Relaxed surfaces of KGa3Pt4 (P4/mmm)

Miller indices refer to the conventional cell with roughly a = 4.1 Å, c = 8.6 Å. A slab's termination, or an adsorbate's site, needn't be the most stable one. Unless it was free, the lattice is the bulk crystal's, which may come from another functional.

A (113) slab (36 Ga, 12 K and 48 Pt atoms), relaxed in r2SCAN+rVV10:
96
Lattice="11.5484 0 0 2.8871 12.2243 0 0 0 27.7842" pbc="T T F"
K 11.549 0.696 7.177
Ga 2.888 8.883 8.533
Ga 8.658 8.874 8.629
Ga 2.946 1.328 8.812
Ga 8.6 1.328 8.808
Ga 2.882 5.112 8.808
Ga 8.665 5.108 8.813
Pt 1.362 3.164 8.923
Pt 4.44 3.206 8.911
Pt 7.105 3.204 8.91
Pt 10.187 3.163 8.921
Pt 7.111 7.048 8.911
Pt 4.427 7.059 8.909
Pt 10.209 7.051 8.908
Pt 12.895 7.061 8.905
K 5.787 10.257 9.292
K 11.534 10.259 9.284
Ga 2.887 11.18 10.664
Ga 8.661 11.166 10.656
Pt 1.455 0.95 10.786
Pt 10.093 0.949 10.781
Pt 4.341 0.956 10.82
Pt 7.206 0.957 10.816
Ga 5.773 3.046 11.027
Ga 11.548 3.026 11.023
Pt 1.452 5.109 10.998
Pt 4.313 5.114 10.999
Pt 7.232 5.111 11
Pt 10.098 5.106 10.999
Ga 5.773 7.158 10.978
Ga 11.549 7.161 10.969
K 2.887 8.146 11.702
K 8.661 8.14 11.727
Ga 5.774 9.124 12.707
Ga 11.549 9.128 12.702
Pt 4.315 11.133 12.745
Pt 7.235 11.132 12.75
Pt 10.086 11.134 12.749
Pt 13.01 11.135 12.744
Ga 2.882 0.977 12.916
Ga 8.665 0.978 12.911
Ga 2.887 5.149 13.004
Ga 8.66 5.149 13.002
Pt 1.463 3.09 13.059
Pt 4.31 3.091 13.068
Pt 7.237 3.091 13.067
Pt 10.086 3.089 13.059
K 5.774 6.085 13.893
K 11.549 6.09 13.891
Pt 4.311 9.085 14.725
Pt 7.237 9.086 14.725
Pt 10.086 9.084 14.717
Pt 13.013 9.084 14.717
Ga 2.887 7.026 14.78
Ga 8.662 7.026 14.783
Ga 2.892 11.198 14.868
Ga 8.657 11.197 14.873
Pt 1.459 1.041 15.04
Pt 4.313 1.039 15.04
Pt 7.236 1.04 15.035
Pt 10.088 1.042 15.035
Ga 5.774 3.047 15.082
Ga 11.549 3.051 15.077
K 2.887 4.028 16.082
K 8.662 4.035 16.057
Ga 5.774 5.014 16.815
Ga 11.549 5.017 16.806
Pt 4.323 7.066 16.786
Pt 7.225 7.069 16.785
Pt 10.091 7.064 16.784
Pt 13.009 7.061 16.785
Ga 5.774 9.149 16.761
Ga 11.55 9.129 16.757
Pt 4.319 11.225 16.998
Pt 7.23 11.226 17.003
Pt 10.117 11.218 16.968
Pt 12.982 11.219 16.964
Ga 2.887 0.995 17.12
Ga 8.661 1.009 17.128
K 5.789 1.916 18.5
K 11.536 1.918 18.492
Pt 1.347 5.116 18.875
Pt 4.427 5.114 18.879
Pt 7.113 5.124 18.876
Pt 10.212 5.127 18.873
Pt 4.412 9.01 18.861
Pt 7.136 9.012 18.863
Pt 10.218 8.971 18.874
Pt 12.883 8.969 18.873
Ga 2.892 7.063 18.976
Ga 8.658 7.067 18.972
Ga 2.828 10.847 18.972
Ga 8.722 10.847 18.976
Ga 8.665 3.301 19.156
Ga 2.886 3.291 19.251
K 5.774 11.479 20.607
